Relaxed surfaces of Hf3C12Zr6Al6Bi2Na (P-3m1)

Miller indices refer to the conventional cell with roughly a = 3.4 Å, c = 42.8 Å. A slab's termination, or an adsorbate's site, needn't be the most stable one. Unless it was free, the lattice is the bulk crystal's, which may come from another functional.

A (0001) slab (12 Al, 4 Bi, 24 C, 6 Hf, 2 Na and 12 Zr atoms), relaxed in r2SCAN:
60
Lattice="3.3563 0 0 0 5.8133 0 0 0 57.8364" pbc="T T F"
Na 0 0.028 7.39
Bi 1.678 0.967 10.116
Bi 0 3.865 10.093
Zr 0 1.939 12.621
Zr 1.678 4.844 12.61
C 0 0.003 13.839
C 1.678 2.904 13.834
Zr 1.678 0.963 15.184
Zr 0 3.881 15.158
C 1.678 4.848 16.678
C 0 1.934 16.775
Al 1.678 2.945 17.394
Al 0 5.774 17.41
Al 0 1.936 19.265
C 1.678 2.905 19.403
C 0 5.813 19.411
Al 1.678 4.842 19.523
Al 0 0.038 21.417
Al 1.678 2.869 21.4
C 1.678 4.841 22.057
C 0 1.941 22.152
Zr 1.678 0.977 23.689
Zr 0 3.872 23.666
C 1.678 2.911 24.918
C 0 5.811 24.92
Hf 0 1.941 26.315
Hf 1.678 4.844 26.309
C 1.678 0.97 27.586
C 0 3.876 27.587
Hf 1.678 2.907 28.92
Hf 0 5.813 28.917
C 0 1.937 30.25
C 1.678 4.844 30.249
Hf 1.678 0.966 31.521
Hf 0 3.876 31.528
C 1.678 2.909 32.916
C 0 5.809 32.918
Zr 0 1.93 34.147
Zr 1.678 4.848 34.17
C 1.678 0.965 35.684
C 0 3.878 35.779
Al 0 0.038 36.436
Al 1.678 2.869 36.42
Al 0 3.877 38.314
C 0 0.002 38.433
C 1.678 2.907 38.425
Al 1.678 0.97 38.571
Al 1.678 2.946 40.426
Al 0 5.775 40.443
C 1.678 0.973 41.061
C 0 3.872 41.158
Zr 0 1.943 42.652
Zr 1.678 4.839 42.678
C 0 0.003 44.002
C 1.678 2.904 43.997
Zr 1.678 0.968 45.215
Zr 0 3.876 45.227
Bi 0 1.94 47.72
Bi 1.678 4.855 47.744
Na 1.678 2.879 50.446

A (01-14) slab (24 Al, 8 Bi, 48 C, 12 Hf, 4 Na and 24 Zr atoms), relaxed in r2SCAN with the first 74 atoms held:
120
Lattice="3.3563 0 0 0 44.3862 0 0 0 30.6975" pbc="T T F"
C 1.678 0.016 11.727
Al 0 33.123 11.777
C 0 39.005 12.188
Hf 0 1.502 12.328
Bi 0 23.705 12.325
C 1.678 27.544 12.287
C 0 30.598 12.462
C 1.678 11.504 12.625
C 0 14.558 12.8
Bi 1.678 18.397 12.762
Hf 1.678 40.6 12.759
C 1.678 3.097 12.899
Al 0 35.608 13.11
Al 1.678 8.979 13.31
C 0 42.086 13.36
Zr 0 4.556 13.507
Zr 0 26.637 13.537
C 0 33.679 13.634
Al 0 11.127 13.731
Zr 1.678 29.335 13.809
Na 1.678 21.432 13.946
C 1.678 36.553 13.858
Hf 1.678 43.625 13.946
C 1.678 6.31 14.035
Zr 1.678 13.529 14.083
Al 0 31.737 14.161
C 0 9.185 14.258
Zr 0 16.227 14.355
Zr 0 38.307 14.385
C 0 0.777 14.532
Al 1.678 33.884 14.582
Al 0 7.256 14.782
C 1.678 39.767 14.993
Hf 1.678 2.264 15.133
Bi 1.678 24.466 15.13
C 0 28.306 15.092
C 1.678 31.359 15.267
C 0 12.266 15.43
C 1.678 15.319 15.605
Bi 0 19.159 15.567
Hf 0 41.361 15.565
C 0 3.858 15.704
Al 1.678 36.369 15.915
Al 0 9.74 16.115
C 1.678 42.847 16.165
Zr 1.678 5.317 16.312
Zr 1.678 27.398 16.343
C 1.678 34.44 16.439
Al 1.678 11.888 16.537
Zr 0 30.096 16.614
C 0 37.315 16.663
Hf 0 0 16.751
C 0 7.072 16.84
Na 0 22.193 16.751
Zr 0 14.29 16.888
Al 1.678 32.498 16.966
C 1.678 9.946 17.064
Zr 1.678 16.988 17.16
Zr 1.678 39.069 17.191
C 1.678 1.539 17.338
Al 0 34.646 17.387
Al 1.678 8.017 17.587
C 0 40.528 17.799
Hf 0 3.025 17.938
Bi 0 25.227 17.936
C 1.678 29.067 17.897
C 0 32.12 18.073
C 1.678 13.027 18.235
C 0 16.081 18.41
Bi 1.678 19.92 18.372
Hf 1.678 42.123 18.37
C 1.678 4.619 18.509
Al 1.678 10.502 18.921
C 0 43.609 18.97
Al 0 34.109 7.74
C 0 32.186 8.038
C 1.678 35.064 8.271
Al 0 30.374 8.743
Zr 0 14.447 8.86
Al 1.678 32.435 8.929
Zr 0 36.83 8.963
Bi 0 17.311 9.317
C 1.678 38.27 9.433
C 1.678 29.796 9.674
C 1.678 13.67 9.996
Hf 0 39.843 10.126
Al 1.678 34.851 10.324
C 1.678 41.344 10.585
Na 0 20.395 10.765
C 1.678 32.933 10.847
C 0 35.818 11.031
Zr 0 28.64 11.138
Al 1.678 31.001 11.339
Hf 0 42.859 11.273
Zr 0 12.749 11.445
Zr 1.678 15.499 11.519
Zr 1.678 37.547 11.662
Zr 0 6.078 19.035
Zr 0 28.126 19.178
Zr 1.678 30.876 19.252
Hf 1.678 0.766 19.424
Al 0 12.623 19.359
Zr 1.678 14.984 19.559
C 1.678 7.806 19.666
C 0 10.692 19.851
Na 1.678 23.23 19.932
C 0 2.281 20.112
Al 0 8.773 20.374
Hf 1.678 3.782 20.572
C 0 29.955 20.701
C 0 13.829 21.023
C 0 5.355 21.264
Bi 1.678 26.314 21.381
Zr 1.678 6.795 21.734
Al 0 11.19 21.769
Zr 1.678 29.178 21.837
Al 1.678 13.251 21.955
C 0 8.561 22.426
C 1.678 11.439 22.659
Al 1.678 9.515 22.958

A (01-15) slab (24 Al, 8 Bi, 48 C, 12 Hf, 4 Na and 24 Zr atoms), relaxed in r2SCAN with the first 69 atoms held:
120
Lattice="3.3563 0 0 -1.6782 45.2346 0 0 0 30.0536" pbc="T T F"
Al 0 33.383 11.85
Hf 0 3.093 11.895
Al 1.678 35.552 12.137
C 1.678 41.449 12.182
Na 1.678 23.084 12.274
C 1.678 4.72 12.366
Al 1.678 10.616 12.412
Al 0 12.786 12.699
Hf 0 43.076 12.654
Zr 0 6.214 12.882
Zr 1.678 15.205 12.901
Zr 0 17.915 13.005
C 0 30.016 12.992
C 1.678 33.074 12.977
C 1.678 44.596 13.161
C 1.678 7.997 13.3
C 0 10.88 13.345
Bi 1.678 26.186 13.268
Al 1.678 38.115 13.313
Hf 1.678 0.934 13.651
Al 0 8.987 13.988
Bi 0 20.916 14.033
C 1.678 36.222 13.956
C 0 39.105 14.001
C 0 2.506 14.14
C 0 14.028 14.324
C 1.678 17.086 14.309
Zr 1.678 29.188 14.296
Zr 0 31.897 14.4
Zr 1.678 40.889 14.419
Hf 1.678 4.027 14.648
Al 1.678 34.317 14.602
Al 0 36.486 14.889
C 0 42.383 14.935
Na 0 24.018 15.027
C 0 5.653 15.119
Al 0 11.55 15.164
Hf 1.678 44.01 15.406
Al 1.678 13.72 15.451
Zr 1.678 7.148 15.635
Zr 0 16.139 15.654
C 1.678 30.95 15.744
C 0 34.008 15.73
Zr 1.678 18.848 15.758
C 1.678 0.296 15.913
Bi 0 27.12 16.021
C 0 8.931 16.053
C 1.678 11.814 16.098
Al 0 39.049 16.066
Hf 0 1.868 16.403
Al 1.678 9.921 16.74
C 0 37.156 16.708
Bi 1.678 21.85 16.786
C 1.678 40.039 16.753
C 1.678 3.44 16.893
Zr 0 30.122 17.049
C 1.678 14.962 17.076
C 0 18.02 17.062
Zr 1.678 32.831 17.152
Zr 0 41.823 17.171
Hf 0 4.961 17.4
Al 0 35.25 17.355
Al 1.678 37.42 17.642
C 1.678 43.317 17.688
Na 1.678 24.952 17.779
C 1.678 6.587 17.871
Al 1.678 12.484 17.917
Al 0 14.653 18.204
Hf 0 44.943 18.159
Zr 0 15.608 7.59
Bi 0 18.487 7.859
Al 1.678 36.278 8.055
C 1.678 34.376 8.471
C 0 37.269 8.52
C 1.678 14.96 8.809
Zr 1.678 39.073 9.1
Al 1.678 32.609 9.28
Al 0 34.671 9.349
C 0 40.542 9.48
Hf 1.678 42.157 10.072
Zr 1.678 16.912 10.187
C 0 32.092 10.248
Zr 0 14.178 10.314
C 0 43.688 10.439
Al 0 37.179 10.581
Hf 0 0.007 11.031
Bi 1.678 19.857 11.068
C 0 35.293 11.227
C 1.678 38.192 11.226
C 1.678 1.591 11.389
C 0 16.095 11.53
C 1.678 13.012 11.58
Zr 0 39.959 11.748
Zr 1.678 31.03 11.778
Zr 0 8.077 18.305
Zr 1.678 17.007 18.281
C 0 31.951 18.543
C 1.678 35.036 18.472
C 0 1.211 18.664
C 1.678 9.844 18.828
C 0 12.743 18.827
Hf 1.678 2.794 19.023
Bi 1.678 28.269 18.951
Al 0 10.857 19.472
C 0 4.348 19.615
Zr 0 33.883 19.738
C 0 15.947 19.805
Zr 1.678 31.152 19.915
Hf 1.678 5.879 19.981
C 0 7.494 20.574
Al 0 13.36 20.706
Al 1.678 15.426 20.773
Zr 1.678 8.962 20.953
Na 0 26.779 21.265
C 1.678 33.14 21.256
C 0 10.77 21.533
C 1.678 13.66 21.583
Al 1.678 11.758 22
Bi 0 29.699 22.409
Zr 0 32.549 22.503

A (0001) slab (6 Al, 2 Bi, 12 C, 3 Hf, 1 Na and 6 Zr atoms), relaxed in r2SCAN with the first 25 atoms held:
30
Lattice="3.3563 0 0 -1.6782 2.9067 0 0 0 55.2182" pbc="T T F"
Zr 1.678 0.969 12.545
C 0 1.938 14.116
Al 0 0 14.771
Al 0 1.938 16.733
C 0 0 16.783
Al 0 0 18.782
C 0 1.938 19.499
Zr 1.678 0.969 21.053
C 0 0 22.302
Hf 0 1.938 23.692
C 1.678 0.969 24.969
Hf 0 0 26.3
C 0 1.938 27.632
Hf 1.678 0.969 28.909
C 0 0 30.298
Zr 0 1.938 31.547
C 1.678 0.969 33.101
Al 0 0 33.818
C 0 0 35.817
Al 1.678 0.969 35.867
Al 0 0 37.829
C 1.678 0.969 38.484
Zr 0 1.938 40.055
C 0 0 41.385
Zr 1.678 0.969 42.588
Bi 1.678 0.969 7.46
Zr 0 1.938 9.99
C 0 0 11.216
Bi 0 1.938 45.13
Na 0 0 48.017

A (01-16) slab (24 Al, 8 Bi, 48 C, 12 Hf, 4 Na and 24 Zr atoms), relaxed in r2SCAN with the first 58 atoms held:
120
Lattice="3.3563 0 0 0 46.2504 0 0 0 28.1749" pbc="T T F"
Zr 0 27.665 11.647
Zr 0 1.937 11.66
Zr 1.678 24.954 11.704
Al 1.678 30.092 11.705
C 0 6.623 11.845
Bi 0 16.682 11.934
Al 0 32.275 11.862
Hf 1.678 39.816 11.93
C 1.678 3.742 11.971
C 0 41.364 12.346
C 1.678 12.875 12.438
Al 0 4.771 12.599
C 0 9.823 12.634
Na 0 19.837 12.741
Hf 1.678 42.962 12.741
C 0 29.851 12.849
Al 0 34.903 12.884
C 1.678 26.799 13.045
C 0 44.561 13.137
Bi 0 22.993 13.549
C 1.678 35.932 13.511
Al 0 7.399 13.621
C 0 33.052 13.638
Hf 1.678 46.109 13.553
Al 1.678 9.582 13.778
Zr 0 12.009 13.836
Zr 1.678 14.72 13.779
Zr 0 37.738 13.822
C 0 1.511 13.926
C 1.678 39.26 14.249
Zr 1.678 28.761 14.339
Zr 1.678 3.033 14.352
Zr 0 26.05 14.396
Al 0 31.188 14.397
C 1.678 7.719 14.537
Bi 1.678 17.778 14.626
Al 1.678 33.371 14.554
Hf 0 40.912 14.622
C 0 4.838 14.664
C 1.678 42.46 15.038
C 0 13.971 15.13
Al 1.678 5.867 15.291
C 1.678 10.919 15.326
Na 1.678 20.933 15.433
Hf 0 44.058 15.433
C 1.678 30.947 15.541
Al 1.678 35.999 15.576
C 0 27.895 15.737
C 1.678 45.657 15.829
Hf 0 0.955 16.245
Bi 1.678 24.089 16.241
C 0 37.028 16.203
Al 1.678 8.495 16.313
C 1.678 34.148 16.33
Al 0 10.678 16.47
Zr 1.678 13.105 16.528
Zr 0 15.816 16.471
Zr 1.678 38.834 16.515
Al 0 32.765 7.761
C 1.678 33.844 8.132
C 0 30.911 8.259
Zr 1.678 12.352 8.506
Zr 0 35.602 8.608
Bi 1.678 15.231 8.658
Al 0 29.009 8.781
C 1.678 37.117 8.932
Zr 1.678 26.701 9.128
Al 1.678 31.134 9.157
Hf 0 38.762 9.395
C 0 11.803 9.735
Na 1.678 18.502 9.728
C 1.678 40.307 9.688
C 1.678 28.699 10.147
C 1.678 8.645 10.228
Al 1.678 33.794 10.192
Hf 0 41.91 10.189
C 0 25.782 10.347
C 1.678 43.485 10.49
Bi 1.678 21.795 10.628
C 0 34.874 10.788
Al 1.678 6.717 10.918
C 1.678 31.959 10.956
Hf 0 45.042 10.979
Al 0 8.541 11.057
Zr 1.678 10.758 11.15
Zr 0 13.649 11.082
Zr 1.678 36.654 11.205
C 1.678 0.391 11.262
C 0 38.195 11.545
C 1.678 2.575 16.63
C 0 40.379 16.912
Zr 0 4.116 16.97
Zr 0 30.012 17.025
Zr 1.678 27.122 17.093
Al 1.678 32.23 17.118
C 0 8.812 17.219
Hf 1.678 41.979 17.196
Al 0 34.053 17.257
C 1.678 5.896 17.387
Bi 0 18.975 17.547
C 0 43.536 17.685
C 1.678 14.988 17.828
C 0 32.125 17.947
Al 0 6.976 17.983
C 0 12.072 18.028
Hf 1.678 45.111 17.986
Na 0 22.268 18.447
C 1.678 28.967 18.439
C 0 0.463 18.487
Hf 1.678 2.008 18.78
Al 0 9.636 19.018
Zr 0 14.069 19.047
C 0 3.653 19.243
Al 1.678 11.761 19.394
Bi 0 25.539 19.517
Zr 1.678 5.169 19.567
Zr 0 28.419 19.669
C 1.678 9.86 19.915
C 0 6.926 20.043
Al 1.678 8.006 20.414

A (10-13) slab (24 Al, 8 Bi, 48 C, 12 Hf, 4 Na and 24 Zr atoms), relaxed in r2SCAN with the first 74 atoms held:
120
Lattice="3.3563 0 0 1.6782 43.7149 0 0 0 31.1119" pbc="T T F"
Bi 3.356 16.49 11.77
Al 1.678 31.248 11.808
Zr 3.356 26.95 11.922
C 3.356 36.899 11.97
Zr 1.678 13.834 12.219
Hf 1.678 43.565 12.338
C 1.678 33.958 12.36
C 1.678 25.455 12.607
Hf 3.356 40.816 12.767
C 3.356 12.462 12.928
C 3.356 3.959 13.175
Hf 1.678 38.067 13.196
Zr 3.356 24.082 13.316
Al 1.678 28.939 13.316
C 1.678 1.018 13.565
Zr 1.678 10.966 13.612
Zr 3.356 35.288 13.62
Al 3.356 6.669 13.726
C 1.678 30.91 13.717
Bi 1.678 21.427 13.764
C 1.678 41.927 13.982
C 3.356 28.104 14.135
Al 1.678 32.869 14.116
C 3.356 9.233 14.248
Na 3.356 18.669 14.192
Al 1.678 4.468 14.267
C 3.356 39.125 14.401
Bi 1.678 15.91 14.619
C 1.678 6.427 14.666
Al 3.356 30.668 14.657
Zr 3.356 2.049 14.763
Zr 1.678 26.371 14.771
C 1.678 36.319 14.818
Al 1.678 8.399 15.067
Zr 3.356 13.255 15.067
C 3.356 33.378 15.208
Hf 3.356 42.985 15.187
C 3.356 24.875 15.455
Hf 1.678 40.236 15.616
C 1.678 11.882 15.776
C 1.678 3.379 16.023
Hf 3.356 37.487 16.045
Zr 1.678 23.503 16.164
Al 3.356 28.359 16.164
C 3.356 0.439 16.413
Zr 3.356 10.387 16.461
Zr 1.678 34.708 16.468
Al 1.678 6.089 16.575
Bi 3.356 20.848 16.613
C 3.356 30.33 16.565
C 3.356 41.348 16.831
Na 1.678 18.089 17.04
C 1.678 27.524 16.983
Al 3.356 32.289 16.964
Al 3.356 3.888 17.115
C 1.678 8.653 17.097
C 1.678 38.545 17.249
C 3.356 5.847 17.514
Bi 3.356 15.33 17.467
Al 1.678 30.088 17.505
Zr 1.678 1.469 17.612
Zr 3.356 25.791 17.619
C 3.356 35.739 17.666
Al 3.356 7.819 17.915
Zr 1.678 12.675 17.915
Hf 1.678 42.406 18.035
C 1.678 32.798 18.057
C 1.678 24.295 18.303
Hf 3.356 39.656 18.464
C 3.356 11.303 18.625
C 3.356 2.799 18.871
Zr 3.356 22.923 19.013
Zr 1.678 9.807 19.309
C 3.356 43.574 19.261
Hf 1.678 39.217 7.812
Al 1.678 30.171 7.852
C 1.678 32.065 8.03
Zr 3.356 36.345 8.079
Al 1.678 34.016 8.196
C 3.356 29.174 8.41
C 3.356 40.245 8.755
Al 3.356 32.025 8.958
C 1.678 37.473 9.132
Zr 1.678 27.59 9.193
C 3.356 34.542 9.487
C 3.356 26.107 9.767
Hf 1.678 41.345 10.095
Zr 1.678 24.705 10.434
Al 3.356 29.577 10.43
Hf 3.356 38.574 10.449
Bi 3.356 22.155 10.475
Zr 1.678 35.789 10.802
Na 1.678 19.341 10.866
C 3.356 31.502 10.874
C 3.356 42.486 11.147
C 1.678 28.668 11.234
Al 3.356 33.446 11.287
C 1.678 39.72 11.573
Al 3.356 5.339 19.386
C 1.678 40.772 19.676
Al 1.678 3.265 19.974
C 3.356 8.113 19.992
Bi 1.678 20.524 20.063
C 1.678 5.213 20.349
Zr 3.356 0.953 20.421
Na 3.356 17.544 20.529
Hf 3.356 41.905 20.723
Al 1.678 7.151 20.751
Zr 3.356 12.048 20.807
Bi 1.678 14.613 20.761
C 1.678 10.641 21.463
C 1.678 2.18 21.749
Zr 3.356 9.142 22.024
C 1.678 43.019 22.055
Al 1.678 4.718 22.278
C 1.678 7.542 22.787
Zr 1.678 0.348 23.073
Al 3.356 2.7 23.057
C 3.356 4.658 23.204
Al 3.356 6.557 23.361
